BeMgGeTe4 (I-4)

BeMgGeTe4 was modelled from BeHgGeSe4 (I-4; itself a constructed crystal) by replacing Se by Te, then replacing Hg by Mg.

How was it computed?
We optimised the atoms and lattice with plane-wave HSE06 in our DFT code, keeping the symmetry. For comparison we relaxed it with r2SCAN (our DFT code) and the machine-learned potential PET-MAD-S 1.6.

Computing times, on virtual CPUs of a shared AMD EPYC server
Method | k-points | One run
HSE06 (our DFT code) | 4×4×4 | 78 s on 2 CPUs
r2SCAN (our DFT code) | 6×6×6 | 76 s on 1 CPU
TASK (GPAW) | 6×6×6 | not given
mBEEF (VASP) | 6×6×6 | not given
r2SCAN0 (our DFT code) | 3×3×3 | 1.7 min on 1 CPU
PET-MAD-S 1.6 | n/a | under 1 s on 1 CPU
One run is the wall time to compute the 7-atom cell from scratch, at fixed geometry with those k-points, plus any analysis of its bands, orbitals and charges, which differs between methods. Semilocal runs correct the energies, forces and stresses of HSE06 (our DFT code) and r2SCAN0 (our DFT code) for a coarse k-mesh, and a single run's time leaves them out.

Spin-orbit coupling is left out of the properties listed below, though the crystal holds Te.

Where are the atoms?
The crystal is tetragonal (I-4). Its primitive cell in fractional coordinates:
a, b, c = 7.145, 7.145, 7.145 Å; α, β, γ = 129.41°, 129.41°, 74.36°
Be 0.25 0.75 0.5
Ge 0.5 0.5 0
Te 0.125 0.5947 0.0063
Te 0.4053 0.4115 0.5302
Te 0.5885 0.1187 0.9937
Te 0.8813 0.875 0.4698
Mg 0 0 0

Mg has 4 Te at 2.81 Å; Be has 4 Te at 2.46 Å; Ge has 4 Te at 2.60 Å.

What does the calculation predict?
Property | HSE06 | r2SCAN | PET-MAD-S 1.6
Band gap (eV) | 1.26 | 0.86 | n/a
Formation energy (eV/atom) | −0.434 | −0.422 | −0.434
Volume per atom (Å³) | 30.32 | 30.54 | 30.45
Bulk modulus (GPa) | n/a | n/a | 32
Harmonic-mean electron mass (m_e) | n/a | 0.345 | n/a
Harmonic-mean hole mass (m_e) | n/a | 0.33 | n/a

In HSE06 the gap is indirect. r2SCAN0 typically makes a semiconductor's gap 0.7 eV too wide. The hybrid r2SCAN0 in our DFT code disagrees on the band gap, giving 2.16 eV. WC in the program GPAW disagrees on the band gap, giving 0.31 eV.

What is known of its stability?
At 0 K, HSE06 finds no imaginary vibration at the zone centre.